Relaxed structures from a DFT study of Ag at the coincidence interface of Cu(111) with C-terminated 3C-SiC(-1-1-1)

They can include metastable forms and reference structures, such as a clean host or a free molecule. Learned potentials proposed many of the starting structures, and made any amorphous part.

A periodic cell (AgC36Cu90Si36), relaxed in r2SCAN with the first 31 atoms held:
163
Lattice="8.8487 2.1895 0 -6.3205 6.5684 0 0 0 24.6943" pbc="T T T"
C 0.001 0.001 20.831
C 5.888 1.471 20.833
C -2.095 2.19 20.832
C 0.859 2.926 20.833
C 3.794 3.65 20.831
C -1.263 5.11 20.837
C 1.683 5.849 20.832
C 4.634 6.554 20.833
C -3.376 7.291 20.832
Si -0.4 1.711 21.481
Si 2.542 2.426 21.503
Si 5.48 3.178 21.503
Si -2.523 3.886 21.495
Si 0.427 4.63 21.495
Si 3.36 5.346 21.503
Si -4.638 6.063 21.481
Si -1.692 6.813 21.495
Si 1.25 7.556 21.481
Cu 0.001 0.001 23.526
Cu -1.202 2.199 23.702
Cu 1.297 2.203 23.661
Cu 3.759 2.185 23.695
Cu 6.296 2.212 23.661
Cu 2.542 4.413 23.695
Cu 5.08 4.353 23.695
Cu -3.814 6.512 23.702
Cu 3.789 6.536 23.661
Cu 1.228 6.618 23.702
Cu -2.509 4.327 23.794
Cu 0.038 4.422 23.794
Cu -1.317 6.581 23.794
Cu 0.033 1.443 1.045
Cu -5.057 5.818 1.049
Cu 1.277 8.038 1.048
Cu 2.554 1.439 1.086
Cu 5.074 1.473 1.107
Cu -1.236 3.638 1.114
Cu 1.297 3.629 1.103
Cu 3.808 3.642 1.104
Cu 6.342 3.656 1.085
Cu -2.523 5.82 1.117
Cu 0.011 5.844 1.117
Cu 2.527 5.828 1.087
Cu 5.052 5.821 1.107
Cu 1.296 0.704 3.126
Cu 0.04 2.891 3.142
Cu 7.624 2.905 3.124
Cu -3.775 5.087 3.15
Cu 0.037 7.292 3.148
Cu 2.553 7.283 3.131
Cu -2.5 2.904 3.153
Cu 2.568 2.892 3.152
Cu 5.094 2.914 3.154
Cu -1.234 5.089 3.16
Cu 1.293 5.087 3.155
Cu 3.81 5.09 3.158
Cu -2.492 7.282 3.154
Cu -1.216 2.161 5.198
Cu 1.314 2.156 5.199
Cu 3.849 2.162 5.205
Cu 6.375 2.168 5.199
Cu 0.042 4.346 5.206
Cu 2.57 4.346 5.213
Cu -2.489 4.351 5.205
Cu 5.099 4.359 5.209
Cu -6.272 6.541 5.199
Cu -3.746 6.54 5.199
Cu -1.211 6.539 5.204
Cu 1.312 6.54 5.21
Cu 3.83 6.542 5.212
Cu 2.595 1.424 7.249
Cu 0.063 1.422 7.258
Cu 5.133 1.42 7.253
Cu -1.213 3.611 7.267
Cu 1.311 3.61 7.258
Cu 3.854 3.614 7.261
Cu 6.388 3.621 7.255
Cu -4.994 5.806 7.264
Cu -2.463 5.796 7.255
Cu 0.066 5.795 7.272
Cu 2.59 5.793 7.278
Cu 5.109 5.804 7.276
Cu 1.332 7.989 7.264
Cu 1.346 0.695 9.329
Cu -2.474 2.892 9.341
Cu 0.045 2.864 9.324
Cu 2.571 2.889 9.28
Cu 5.17 2.893 9.282
Cu 7.664 2.87 9.324
Cu 1.343 5.042 9.348
Cu -3.712 5.082 9.331
Cu -1.177 5.057 9.336
Cu -2.431 7.226 9.279
Cu 0.099 7.239 9.334
Cu 2.619 7.25 9.333
Cu 3.867 5.056 9.359
Cu 6.456 2.032 11.393
Cu -1.281 2.118 11.379
Ag 3.883 2.137 11.388
Cu 1.228 2.19 11.384
Cu 0.066 4.285 11.432
Cu -2.413 4.394 11.417
Cu -1.087 6.439 11.433
Cu 1.437 6.445 11.376
Cu -6.244 6.524 11.351
Cu -3.724 6.561 11.401
Cu 3.974 6.566 11.385
Cu 2.645 4.38 11.486
Cu 5.176 4.378 11.492
C -1.266 5.119 13.232
C -0.011 0.011 13.334
C 2.94 0.745 13.307
C 5.894 1.458 13.288
C 0.821 2.936 13.271
C 3.781 3.678 13.287
C -4.21 4.403 13.303
C 6.716 4.392 13.27
C 1.688 5.838 13.3
Si -0.439 1.712 13.878
Si 2.508 2.451 13.888
Si 5.47 3.166 13.885
Si -2.532 3.904 13.892
Si 0.417 4.636 13.895
Si 3.373 5.378 13.898
Si -4.647 6.1 13.895
Si -1.697 6.819 13.89
Si 1.262 7.547 13.886
C -0.433 1.717 15.79
C 2.518 2.446 15.791
C 5.47 3.169 15.789
C -2.528 3.904 15.792
C 0.412 4.631 15.794
C 3.37 5.363 15.8
C -4.638 6.093 15.803
C -1.688 6.815 15.792
C 1.258 7.545 15.798
Si 1.254 1.227 16.413
Si 4.205 1.953 16.412
Si 7.158 2.682 16.412
Si -0.847 3.414 16.421
Si 2.102 4.148 16.417
Si 5.055 4.874 16.415
Si -2.955 5.604 16.421
Si -0.005 6.334 16.421
Si 2.945 7.066 16.42
C 1.26 1.223 18.311
C 4.207 1.95 18.309
C 7.16 2.681 18.309
C -0.841 3.413 18.315
C 2.105 4.146 18.313
C 5.059 4.868 18.311
C -2.952 5.596 18.315
C -0.006 6.332 18.316
C 2.947 7.061 18.315
Si -0.003 0.005 18.93
Si 2.944 0.729 18.937
Si 5.893 1.469 18.937
Si -2.102 2.195 18.938
Si 0.846 2.926 18.938
Si 3.791 3.654 18.936
Si -1.266 5.113 18.945
Si 1.68 5.848 18.939
Si 4.631 6.568 18.938

A periodic cell (AgC36Cu90Si36), relaxed in r2SCAN with the first 31 atoms held:
163
Lattice="8.8487 2.1895 0 -6.3205 6.5684 0 0 0 24.6943" pbc="T T T"
C 0.001 0.001 20.831
C 5.888 1.471 20.833
C -2.095 2.19 20.832
C 0.859 2.926 20.833
C 3.794 3.65 20.831
C -1.263 5.11 20.837
C 1.683 5.849 20.832
C 4.634 6.554 20.833
C -3.376 7.291 20.832
Si -0.4 1.711 21.481
Si 2.542 2.426 21.503
Si 5.48 3.178 21.503
Si -2.523 3.886 21.495
Si 0.427 4.63 21.495
Si 3.36 5.346 21.503
Si -4.638 6.063 21.481
Si -1.692 6.813 21.495
Si 1.25 7.556 21.481
Cu 0.001 0.001 23.526
Cu -1.202 2.199 23.702
Cu 1.297 2.203 23.661
Cu 3.759 2.185 23.695
Cu 6.296 2.212 23.661
Cu 2.542 4.413 23.695
Cu 5.08 4.353 23.695
Cu -3.814 6.512 23.702
Cu 3.789 6.536 23.661
Cu 1.228 6.618 23.702
Cu -2.509 4.327 23.794
Cu 0.038 4.422 23.794
Cu -1.317 6.581 23.794
Cu 0.02 1.454 1.045
Cu -5.07 5.828 1.045
Cu 1.264 8.049 1.046
Cu 2.542 1.448 1.083
Cu 5.061 1.484 1.105
Cu -1.248 3.649 1.117
Cu 1.284 3.638 1.104
Cu 3.795 3.652 1.101
Cu 6.329 3.668 1.084
Cu -2.534 5.83 1.117
Cu 2.513 5.837 1.083
Cu 5.039 5.832 1.105
Cu -0.002 5.854 1.117
Cu 1.274 0.723 3.12
Cu 0.016 2.91 3.145
Cu 2.545 2.909 3.149
Cu 7.597 2.927 3.12
Cu -3.798 5.107 3.146
Cu 0.011 7.313 3.145
Cu 2.527 7.302 3.121
Cu -2.526 2.927 3.154
Cu 5.07 2.937 3.15
Cu -1.256 5.11 3.165
Cu 1.268 5.103 3.153
Cu 3.783 5.109 3.151
Cu -2.513 7.301 3.154
Cu -1.257 2.194 5.196
Cu 1.282 2.18 5.196
Cu 3.821 2.192 5.204
Cu 6.336 2.201 5.195
Cu -2.524 4.386 5.212
Cu 0.008 4.37 5.214
Cu 2.533 4.364 5.207
Cu 5.056 4.393 5.205
Cu -6.309 6.57 5.181
Cu -3.776 6.57 5.195
Cu -1.244 6.57 5.212
Cu 1.273 6.565 5.197
Cu 3.791 6.57 5.196
Cu 0.008 1.462 7.234
Cu 2.57 1.468 7.244
Cu 6.314 3.668 7.246
Cu -5.038 5.845 7.233
Cu 2.537 5.811 7.244
Cu 1.282 8.023 7.234
Cu 5.094 1.463 7.27
Cu 1.271 3.628 7.271
Cu 3.807 3.648 7.27
Cu -1.265 3.652 7.277
Cu 0.022 5.825 7.276
Cu -2.504 5.851 7.275
Cu 5.056 5.856 7.271
Cu 1.32 0.766 9.25
Cu 7.555 2.936 9.25
Cu 2.561 7.249 9.25
Cu -2.553 2.949 9.342
Cu -0.02 2.901 9.331
Cu 2.555 2.918 9.338
Cu 5.074 2.928 9.338
Cu 1.284 5.058 9.341
Cu 3.808 5.104 9.338
Cu -3.769 5.155 9.331
Cu -2.463 7.325 9.342
Cu 0.058 7.276 9.331
Cu -1.243 5.112 9.351
Ag -6.303 6.569 11.299
Cu 6.271 2.083 11.376
Cu -1.386 2.198 11.375
Cu 1.222 2.305 11.376
Cu -0.04 4.35 11.437
Cu -2.499 4.453 11.436
Cu 1.352 6.441 11.372
Cu -1.185 6.534 11.439
Cu 3.944 6.566 11.375
Cu -3.698 6.694 11.374
Cu 3.787 2.222 11.469
Cu 5.067 4.346 11.47
Cu 2.59 4.387 11.465
C 3.796 3.652 13.237
C -1.26 5.112 13.235
C 2.96 0.746 13.289
C 0.83 2.928 13.286
C -4.197 4.393 13.289
C 6.731 4.382 13.286
C 1.697 5.829 13.289
C -0.415 8.014 13.286
C 0.003 0.003 13.432
Si -0.43 1.714 13.902
Si 2.521 2.443 13.875
Si 5.481 3.153 13.875
Si -2.522 3.893 13.895
Si 0.426 4.629 13.895
Si 3.386 5.361 13.875
Si -4.619 6.091 13.903
Si -1.686 6.814 13.895
Si 1.267 7.531 13.903
C -0.426 1.716 15.808
C 2.53 2.441 15.784
C 5.476 3.162 15.783
C -2.521 3.899 15.795
C 0.419 4.627 15.796
C 3.379 5.353 15.784
C -4.621 6.086 15.809
C -1.681 6.809 15.796
C 1.262 7.534 15.809
Si 1.265 1.222 16.415
Si 4.213 1.947 16.411
Si 7.164 2.676 16.414
Si -0.84 3.412 16.428
Si 2.11 4.142 16.412
Si 5.062 4.866 16.411
Si -2.944 5.597 16.428
Si 0 6.326 16.429
Si 2.955 7.057 16.415
C 1.267 1.22 18.311
C 4.211 1.946 18.309
C 7.164 2.678 18.311
C -0.837 3.411 18.32
C 2.11 4.142 18.309
C 5.062 4.864 18.309
C -2.946 5.592 18.32
C -0.002 6.328 18.32
C 2.953 7.055 18.311
Si 0.002 0.002 18.928
Si 5.897 1.466 18.938
Si -2.099 2.192 18.938
Si 0.851 2.923 18.938
Si 3.794 3.651 18.935
Si -1.262 5.111 18.949
Si 1.685 5.845 18.938
Si 4.636 6.564 18.938
Si -3.371 7.295 18.938

A slab (AgC36Cu91Si36, net moment 7.6 μB), relaxed in r2SCAN with the first 31 atoms held:
164
Lattice="8.8487 2.1895 0 -6.3205 6.5684 0 0 0 35.66" pbc="T T F"
C 0.001 0 13.914
C 5.888 1.47 13.917
C -2.095 2.189 13.915
C 0.859 2.925 13.917
C 3.794 3.649 13.915
C -1.263 5.109 13.92
C 1.683 5.848 13.915
C 4.634 6.553 13.917
C -3.376 7.29 13.915
Si -0.4 1.71 14.564
Si 2.542 2.425 14.586
Si 5.479 3.177 14.586
Si -2.523 3.885 14.578
Si 0.427 4.629 14.578
Si 3.36 5.345 14.586
Si -4.638 6.062 14.564
Si -1.692 6.812 14.578
Si 1.25 7.555 14.564
Cu 0.001 0 16.609
Cu 1.297 2.202 16.744
Cu 6.296 2.211 16.744
Cu 3.789 6.535 16.744
Cu -1.202 2.198 16.786
Cu 3.759 2.184 16.779
Cu 2.542 4.412 16.779
Cu 5.08 4.352 16.779
Cu -3.814 6.511 16.786
Cu 1.227 6.617 16.786
Cu -2.509 4.326 16.877
Cu 0.038 4.421 16.877
Cu -1.317 6.58 16.877
Ag 1.531 4.299 4.6
C 0.859 2.961 6.376
C 1.678 5.796 6.377
C 0 0.001 6.482
C 2.946 0.739 6.515
C -2.102 2.192 6.49
C 3.789 3.65 6.506
C -1.255 5.107 6.545
C 4.629 6.564 6.515
C -0.419 8.023 6.49
Si -0.39 1.734 6.873
Si 2.502 2.446 6.946
Si 5.483 3.161 6.926
Si -2.53 3.891 6.945
Si 3.343 5.356 6.946
Si -4.637 6.083 6.935
Si -1.687 6.815 6.945
Si 1.275 7.5 6.873
Si 0.436 4.619 7.019
C -0.413 1.71 8.846
C 1.268 7.532 8.846
C 2.528 2.437 8.884
C 5.479 3.162 8.872
C -2.526 3.89 8.889
C 0.422 4.624 8.916
C 3.371 5.35 8.884
C -4.634 6.082 8.881
C -1.685 6.814 8.889
Si 1.263 1.221 9.485
Si 4.211 1.949 9.493
Si 7.175 2.673 9.46
Si -0.837 3.402 9.5
Si 2.108 4.138 9.511
Si 5.055 4.863 9.493
Si -2.949 5.594 9.495
Si 0.005 6.329 9.5
Si 2.947 7.053 9.485
C 1.264 1.216 11.388
C 4.213 1.947 11.394
C 7.168 2.676 11.375
C -0.838 3.403 11.398
C 2.111 4.139 11.404
C 5.061 4.861 11.394
C -2.95 5.591 11.395
C -0.001 6.333 11.398
C 2.949 7.056 11.388
Si 0.001 0 12.007
Si 5.899 1.467 12.016
Si -2.099 2.187 12.016
Si 0.85 2.919 12.021
Si 3.794 3.649 12.022
Si -1.261 5.109 12.023
Si 1.684 5.844 12.02
Si 4.633 6.563 12.017
Si -3.372 7.294 12.017
Cu 0.017 1.449 18.832
Cu -5.07 5.825 18.832
Cu 1.263 8.043 18.832
Cu 2.539 1.444 18.87
Cu 5.059 1.477 18.89
Cu -1.25 3.643 18.9
Cu 1.283 3.634 18.889
Cu 3.793 3.646 18.887
Cu 6.326 3.66 18.87
Cu -2.536 5.825 18.9
Cu -0.003 5.848 18.901
Cu 2.515 5.834 18.87
Cu 5.039 5.826 18.889
Cu 1.262 0.717 20.916
Cu -2.532 2.914 20.944
Cu 0.008 2.903 20.936
Cu 2.535 2.903 20.944
Cu 5.059 2.922 20.945
Cu 7.588 2.916 20.917
Cu -3.807 5.099 20.936
Cu 1.263 5.098 20.945
Cu 3.78 5.099 20.944
Cu -2.527 7.291 20.945
Cu 0.002 7.303 20.939
Cu 2.521 7.295 20.917
Cu -1.265 5.101 20.952
Cu -1.268 2.176 22.996
Cu 1.261 2.171 22.997
Cu 3.792 2.176 23.005
Cu 6.32 2.182 22.998
Cu -2.538 4.369 23.001
Cu -0.006 4.363 23.001
Cu 2.52 4.361 23.005
Cu 5.049 4.37 23.005
Cu -3.8 6.555 22.996
Cu -1.266 6.558 23.001
Cu 1.259 6.557 22.996
Cu 3.779 6.556 22.997
Cu 2.523 8.745 22.991
Cu -0.008 1.445 25.063
Cu 2.521 1.445 25.065
Cu 5.051 1.446 25.065
Cu -1.274 3.635 25.064
Cu 1.253 3.632 25.065
Cu 3.783 3.635 25.066
Cu 6.312 3.637 25.064
Cu -5.066 5.825 25.062
Cu -2.537 5.827 25.064
Cu -0.008 5.824 25.064
Cu 2.518 5.824 25.064
Cu 5.045 5.828 25.064
Cu 1.257 8.015 25.063
Cu 1.253 0.708 27.12
Cu -2.542 2.899 27.121
Cu -0.014 2.897 27.122
Cu 2.515 2.898 27.121
Cu 5.044 2.898 27.121
Cu 7.572 2.899 27.119
Cu -3.803 5.09 27.121
Cu -1.276 5.087 27.122
Cu 1.252 5.086 27.122
Cu 3.78 5.089 27.121
Cu -2.538 7.278 27.122
Cu -0.01 7.276 27.122
Cu 2.516 7.277 27.12
Cu -1.278 2.166 29.163
Cu 1.251 2.167 29.163
Cu 3.779 2.167 29.163
Cu 6.308 2.165 29.162
Cu -2.54 4.356 29.164
Cu -0.013 4.355 29.165
Cu 2.516 4.356 29.163
Cu 5.043 4.356 29.163
Cu -3.804 6.547 29.163
Cu -1.275 6.545 29.165
Cu 1.253 6.544 29.164
Cu 3.781 6.547 29.163
Cu 2.516 8.735 29.162

A slab (AgC36Cu90Si36, net moment 8.8 μB), relaxed in r2SCAN with the first 31 atoms held:
163
Lattice="8.8487 2.1895 0 -6.3205 6.5684 0 0 0 35.66" pbc="T T F"
C 0.001 0 13.914
C 5.888 1.47 13.917
C -2.095 2.189 13.915
C 0.859 2.925 13.917
C 3.794 3.649 13.915
C -1.263 5.109 13.92
C 1.683 5.848 13.915
C 4.634 6.553 13.917
C -3.376 7.29 13.915
Si -0.4 1.71 14.564
Si 2.542 2.425 14.586
Si 5.479 3.177 14.586
Si -2.523 3.885 14.578
Si 0.427 4.629 14.578
Si 3.36 5.345 14.586
Si -4.638 6.062 14.564
Si -1.692 6.812 14.578
Si 1.25 7.555 14.564
Cu 0.001 0 16.609
Cu 1.297 2.202 16.744
Cu 6.296 2.211 16.744
Cu 3.789 6.535 16.744
Cu -1.202 2.198 16.786
Cu 3.759 2.184 16.779
Cu 2.542 4.412 16.779
Cu 5.08 4.352 16.779
Cu -3.814 6.511 16.786
Cu 1.227 6.617 16.786
Cu -2.509 4.326 16.877
Cu 0.038 4.421 16.877
Cu -1.317 6.58 16.877
C 2.951 0.729 6.502
C -2.106 2.188 6.502
C 0.844 2.919 6.502
C 3.793 3.648 6.501
C -4.212 4.378 6.502
C -1.263 5.108 6.502
C 1.687 5.838 6.502
C -6.319 6.568 6.501
C -0.42 8.027 6.502
Si -0.42 1.702 6.937
Si 2.529 2.433 6.937
Si 5.479 3.161 6.937
Si -2.527 3.891 6.938
Si 0.423 4.622 6.938
Si 3.373 5.351 6.937
Si -4.634 6.081 6.937
Si -1.685 6.811 6.938
Si 1.265 7.541 6.937
C -0.42 1.703 8.881
C 2.529 2.433 8.881
C 5.478 3.161 8.881
C -2.526 3.891 8.882
C 0.423 4.623 8.882
C 3.373 5.352 8.881
C -4.634 6.081 8.881
C -1.686 6.811 8.882
C 1.265 7.541 8.881
Si 1.265 1.216 9.496
Si 4.213 1.945 9.497
Si 7.165 2.676 9.496
Si -0.84 3.406 9.498
Si 2.109 4.137 9.497
Si 5.059 4.864 9.498
Si -2.949 5.593 9.498
Si 0 6.326 9.498
Si 2.951 7.055 9.496
C 1.266 1.216 11.391
C 4.211 1.945 11.393
C 7.165 2.676 11.391
C -0.837 3.407 11.394
C 2.11 4.139 11.393
C 5.061 4.863 11.393
C -2.949 5.591 11.394
C -0.001 6.328 11.394
C 2.951 7.055 11.391
Si 0.001 0 12.016
Si 5.897 1.464 12.023
Si -2.1 2.19 12.023
Si 0.85 2.92 12.023
Si 3.794 3.649 12.024
Si -1.263 5.109 12.029
Si 1.684 5.843 12.023
Si 4.634 6.563 12.023
Si -3.372 7.293 12.023
Cu 0.017 1.45 18.833
Cu -5.071 5.825 18.833
Cu 1.262 8.044 18.832
Cu 2.538 1.444 18.871
Cu 5.059 1.477 18.889
Cu -1.251 3.643 18.9
Cu 1.282 3.634 18.889
Cu 3.792 3.646 18.888
Cu 6.326 3.661 18.87
Cu -2.537 5.825 18.899
Cu -0.004 5.848 18.9
Cu 2.513 5.834 18.87
Cu 5.037 5.827 18.889
Cu 1.261 0.718 20.918
Cu -2.534 2.914 20.944
Cu 0.007 2.904 20.938
Cu 2.533 2.903 20.946
Cu 5.057 2.922 20.945
Cu 7.587 2.917 20.917
Cu -3.807 5.1 20.937
Cu 1.262 5.098 20.945
Cu 3.778 5.1 20.944
Cu -2.528 7.292 20.944
Cu 0.001 7.303 20.938
Cu 2.52 7.297 20.917
Cu -1.266 5.101 20.952
Cu -1.268 2.176 22.997
Cu 1.259 2.172 23.004
Cu 3.789 2.175 23.006
Cu 6.318 2.182 22.995
Cu -2.538 4.369 22.999
Cu -0.005 4.363 23.003
Cu 2.517 4.361 23.006
Cu 5.046 4.37 23.003
Cu -3.802 6.557 22.998
Cu -1.267 6.558 22.999
Cu 1.258 6.559 22.993
Cu 3.777 6.559 22.995
Cu 2.521 8.748 22.994
Cu -0.008 1.447 25.074
Cu 2.517 1.446 25.076
Cu 5.049 1.445 25.062
Cu -1.274 3.634 25.064
Cu 1.252 3.63 25.076
Cu 3.779 3.633 25.066
Cu 6.31 3.635 25.059
Cu -5.069 5.828 25.063
Cu -2.538 5.828 25.06
Cu -0.008 5.824 25.061
Cu 2.514 5.824 25.059
Cu 5.043 5.828 25.055
Cu 1.254 8.016 25.06
Cu 1.251 0.706 27.141
Cu -2.547 2.898 27.108
Cu -0.018 2.896 27.142
Cu 2.514 2.899 27.141
Cu 5.046 2.899 27.113
Cu 7.573 2.898 27.12
Cu -3.805 5.088 27.109
Cu -1.281 5.09 27.114
Cu 1.248 5.083 27.122
Cu 3.778 5.09 27.109
Cu -2.541 7.281 27.122
Cu -0.012 7.276 27.117
Cu 2.513 7.272 27.112
Cu -1.341 2.16 29.165
Cu 3.834 2.168 29.167
Cu 6.31 2.16 29.162
Cu -2.543 4.347 29.158
Cu -0.046 4.404 29.169
Cu 2.538 4.408 29.167
Cu 5.033 4.36 29.157
Cu -3.772 6.497 29.165
Cu 1.243 6.541 29.163
Cu 3.786 6.55 29.156
Cu -1.277 6.551 29.164
Cu 2.486 8.681 29.165
Ag 1.247 2.164 29.47

A slab (AgC36Cu91Si36, net moment 7.8 μB), relaxed in r2SCAN with the first 31 atoms held:
164
Lattice="8.8487 2.1895 0 -6.3205 6.5684 0 0 0 35.66" pbc="T T F"
C 0.001 0 13.914
C 5.888 1.47 13.917
C -2.095 2.189 13.915
C 0.859 2.925 13.917
C 3.794 3.649 13.915
C -1.263 5.109 13.92
C 1.683 5.848 13.915
C 4.634 6.553 13.917
C -3.376 7.29 13.915
Si -0.4 1.71 14.564
Si 2.542 2.425 14.586
Si 5.479 3.177 14.586
Si -2.523 3.885 14.578
Si 0.427 4.629 14.578
Si 3.36 5.345 14.586
Si -4.638 6.062 14.564
Si -1.692 6.812 14.578
Si 1.25 7.555 14.564
Cu 0.001 0 16.609
Cu 1.297 2.202 16.744
Cu 6.296 2.211 16.744
Cu 3.789 6.535 16.744
Cu -1.202 2.198 16.786
Cu 3.759 2.184 16.779
Cu 2.542 4.412 16.779
Cu 5.08 4.352 16.779
Cu -3.814 6.511 16.786
Cu 1.227 6.617 16.786
Cu -2.509 4.326 16.877
Cu 0.038 4.421 16.877
Cu -1.317 6.58 16.877
Ag 3.787 3.644 4.277
C 3.794 3.649 6.374
C 0.002 0 6.497
C 2.95 0.735 6.503
C 5.899 1.463 6.502
C 0.848 2.919 6.503
C 6.74 4.376 6.502
C -1.262 5.109 6.498
C 1.691 5.837 6.502
C 4.634 6.565 6.503
Si -0.42 1.703 6.938
Si 2.545 2.448 6.942
Si 5.459 3.168 6.941
Si -2.526 3.892 6.939
Si 0.423 4.623 6.939
Si 3.378 5.332 6.941
Si -4.633 6.082 6.938
Si -1.684 6.812 6.939
Si 1.266 7.542 6.938
C -0.42 1.703 8.881
C 2.531 2.436 8.873
C 5.476 3.163 8.873
C -2.526 3.891 8.882
C 0.424 4.624 8.882
C 3.375 5.349 8.873
C -4.633 6.082 8.881
C -1.685 6.812 8.882
C 1.266 7.542 8.881
Si 1.269 1.22 9.493
Si 4.213 1.948 9.498
Si 7.16 2.678 9.493
Si -0.839 3.406 9.498
Si 2.112 4.137 9.498
Si 5.057 4.863 9.498
Si -2.948 5.594 9.498
Si 0.001 6.327 9.498
Si 2.952 7.051 9.493
C 1.266 1.216 11.389
C 4.212 1.945 11.393
C 7.165 2.676 11.389
C -0.837 3.407 11.393
C 2.11 4.14 11.393
C 5.061 4.863 11.393
C -2.949 5.591 11.393
C -0.001 6.329 11.393
C 2.951 7.055 11.389
Si 0.002 0 12.014
Si 5.897 1.465 12.023
Si -2.1 2.19 12.022
Si 0.851 2.92 12.023
Si 3.794 3.649 12.024
Si -1.262 5.109 12.028
Si 1.684 5.843 12.022
Si 4.634 6.563 12.023
Si -3.372 7.294 12.022
Cu 0.018 1.449 18.832
Cu -5.07 5.825 18.832
Cu 1.263 8.044 18.833
Cu 2.539 1.444 18.87
Cu 5.059 1.477 18.89
Cu -1.25 3.643 18.9
Cu 1.283 3.634 18.889
Cu 3.793 3.646 18.887
Cu 6.327 3.66 18.87
Cu -2.536 5.824 18.9
Cu -0.003 5.848 18.901
Cu 2.514 5.834 18.87
Cu 5.038 5.827 18.889
Cu 1.262 0.717 20.916
Cu -2.532 2.915 20.944
Cu 0.008 2.904 20.937
Cu 2.535 2.903 20.945
Cu 5.059 2.922 20.945
Cu 7.589 2.916 20.918
Cu -3.806 5.099 20.937
Cu 1.263 5.098 20.945
Cu 3.781 5.099 20.944
Cu -2.526 7.291 20.945
Cu 0.002 7.302 20.94
Cu 2.521 7.295 20.918
Cu -1.265 5.101 20.953
Cu -1.268 2.176 22.996
Cu 1.262 2.171 22.998
Cu 3.793 2.176 23.005
Cu 6.321 2.182 22.998
Cu -2.538 4.369 23.002
Cu -0.005 4.363 23.001
Cu 2.52 4.361 23.005
Cu 5.049 4.37 23.005
Cu -3.8 6.555 22.997
Cu -1.266 6.559 23.002
Cu 1.26 6.557 22.997
Cu 3.78 6.556 22.997
Cu 2.523 8.745 22.992
Cu -0.007 1.445 25.063
Cu 2.522 1.445 25.065
Cu 5.052 1.446 25.066
Cu -1.274 3.635 25.064
Cu 1.254 3.632 25.065
Cu 3.784 3.636 25.066
Cu 6.312 3.637 25.064
Cu -5.065 5.825 25.063
Cu -2.536 5.827 25.065
Cu -0.007 5.824 25.065
Cu 2.518 5.824 25.064
Cu 5.046 5.828 25.064
Cu 1.257 8.015 25.063
Cu 1.254 0.708 27.12
Cu -2.542 2.899 27.121
Cu -0.014 2.897 27.122
Cu 2.516 2.899 27.122
Cu 5.045 2.898 27.121
Cu 7.573 2.899 27.12
Cu -3.803 5.09 27.122
Cu -1.275 5.087 27.123
Cu 1.253 5.086 27.122
Cu 3.781 5.089 27.121
Cu -2.537 7.278 27.122
Cu -0.009 7.276 27.123
Cu 2.517 7.277 27.12
Cu -1.277 2.166 29.163
Cu 1.251 2.167 29.163
Cu 3.78 2.167 29.163
Cu 6.308 2.165 29.163
Cu -2.54 4.357 29.165
Cu -0.012 4.355 29.165
Cu 2.517 4.356 29.164
Cu 5.044 4.356 29.163
Cu -3.803 6.547 29.163
Cu -1.275 6.545 29.165
Cu 1.253 6.544 29.164
Cu 3.782 6.547 29.163
Cu 2.517 8.735 29.162
